Relaxed surfaces of ZnSb3InSn (P3m1)

Miller indices refer to the conventional cell with roughly a = 4.5 Å, c = 11.2 Å. A slab's termination, or an adsorbate's site, needn't be the most stable one. Unless it was free, the lattice is the bulk crystal's, which may come from another functional.

A (0001) slab (1 In, 3 Sb, 1 Sn and 1 Zn atoms), relaxed in r2SCAN with the first 2 atoms held:
6
Lattice="4.5318 0 0 -2.2659 3.9246 0 0 0 22.7363" pbc="T T F"
Sb 0 2.616 11.051
Sn 2.266 1.308 12.283
Sb 0 0 7.124
In 0 2.616 8.032
Sb 2.266 1.308 15.131
Zn 0 0 15.168

A (0001) slab (1 In, 3 Sb, 1 Sn and 1 Zn atoms), relaxed in r2SCAN with the first 2 atoms held:
6
Lattice="4.5318 0 0 -2.2659 3.9246 0 0 0 22.5429" pbc="T T F"
Sb 2.266 1.308 11.185
Zn 0 0 11.686
Sb 0 2.616 7.112
Sn 2.266 1.308 8.364
Sb 0 0 14.503
In 0 2.616 15.339

A (01-12) slab (5 In, 15 Sb, 5 Sn and 5 Zn atoms), relaxed in r2SCAN with the first 14 atoms held:
30
Lattice="4.5318 0 0 0 13.6072 0 0 0 30.0907" pbc="T T F"
Sb 0 8.418 11.623
Sn 2.266 10.18 11.981
Sb 2.266 4.493 12.793
In 0 6.039 13.303
Sb 0 1.109 13.582
Zn 2.266 2.273 14.361
Sb 2.266 10.682 14.829
Sn 0 12.443 15.187
Sb 0 6.757 15.999
In 2.266 8.303 16.509
Sb 2.266 3.373 16.788
Zn 0 4.537 17.567
Sb 0 12.946 18.035
Sn 2.266 1.1 18.392
Sb 0 10.178 7.298
Sb 2.266 6.221 8.073
Zn 2.266 10.942 8.337
Sn 0 7.818 8.789
Sb 0 2.435 9.783
In 2.266 4.086 9.946
Sb 2.266 12.535 10.451
Zn 0 0.157 11.097
Sb 2.266 9.096 19.212
In 0 10.615 19.866
Sb 0 5.366 20.077
Zn 2.266 6.619 20.126
Sb 2.266 1.809 21.145
Sn 0 3.364 22.139
In 2.266 12.805 22.181
Sb 0 11.242 22.644

A (10-10) slab (4 In, 12 Sb, 4 Sn and 4 Zn atoms), relaxed in r2SCAN with the first 10 atoms held:
24
Lattice="4.5318 0 0 0 11.115 0 0 0 30.0385" pbc="T T F"
Sn 2.266 7.843 12.403
Sb 2.266 10.625 12.403
Zn 0 0.011 13.711
Sb 0 2.729 13.711
In 2.266 3.698 15.019
Sb 2.266 6.61 15.019
Sn 0 7.843 16.327
Sb 0 10.625 16.327
Zn 2.266 0.011 17.636
Sb 2.266 2.729 17.636
Sb 2.266 5.686 7.706
Sb 0 10.026 8.37
Sn 0 7.24 8.666
Sb 2.266 3.296 9.354
Zn 2.266 10.281 9.731
In 0 3.637 11.031
Sb 0 6.492 11.39
In 0 3.791 18.904
Sb 0 6.691 18.92
Sb 2.266 10.557 20.28
Sn 2.266 7.605 20.496
Zn 0 0.492 20.971
Sb 0 3.079 21.727
In 2.266 4.81 21.72

A (10-11) slab (8 In, 24 Sb, 8 Sn and 8 Zn atoms), relaxed in r2SCAN with the first 20 atoms held:
48
Lattice="9.0636 0 0 2.2659 11.7876 0 0 0 29.1429" pbc="T T F"
Sb 2.266 1.267 11.776
Sb 6.798 1.267 11.776
Sn 4.532 6.524 12.245
Sn 9.064 6.524 12.245
Sb 4.532 9.148 13.171
Sb 9.064 9.148 13.171
In 4.532 1.745 13.332
In 9.064 1.745 13.332
Sb 4.532 4.491 14.301
Sb 9.064 4.491 14.301
Zn 2.266 9.184 14.571
Zn 6.798 9.184 14.571
Sb 2.266 11.748 15.477
Sb 6.798 11.748 15.477
Sn 2.266 5.217 15.946
Sn 6.798 5.217 15.946
Sb 2.266 7.841 16.872
Sb 6.798 7.841 16.872
In 2.266 0.438 17.033
In 6.798 0.438 17.033
Sb 9.114 3.033 7.74
Sb 4.579 1.696 8.099
Zn 9.023 0.548 8.238
Sn 1.707 7.618 8.244
Sn 7.976 8.391 9.073
In 2.312 2.937 9.498
In 6.838 2.947 9.463
Sb 2.213 10.146 9.529
Sb 6.678 10.893 9.572
Sb 6.798 5.953 10.516
Sb 2.273 5.8 10.556
Zn 9.042 10.541 10.941
Zn 4.389 10.523 10.968
Sb 6.787 3.219 17.918
Sb 2.267 3.171 18.061
Zn 9.067 7.673 18.256
Zn 4.527 7.81 18.317
Sb 9.051 10.292 19.159
Sb 4.529 10.523 19.361
Sn 4.609 3.922 19.65
Sn 8.977 3.885 19.647
In 6.921 11.691 20.281
In 11.19 11.672 20.284
Sb 4.278 6.526 20.622
Sb 9.337 6.483 20.604
Zn 6.808 6.505 20.668
Sb 8.237 2.142 21.833
Sb 5.346 2.161 21.828
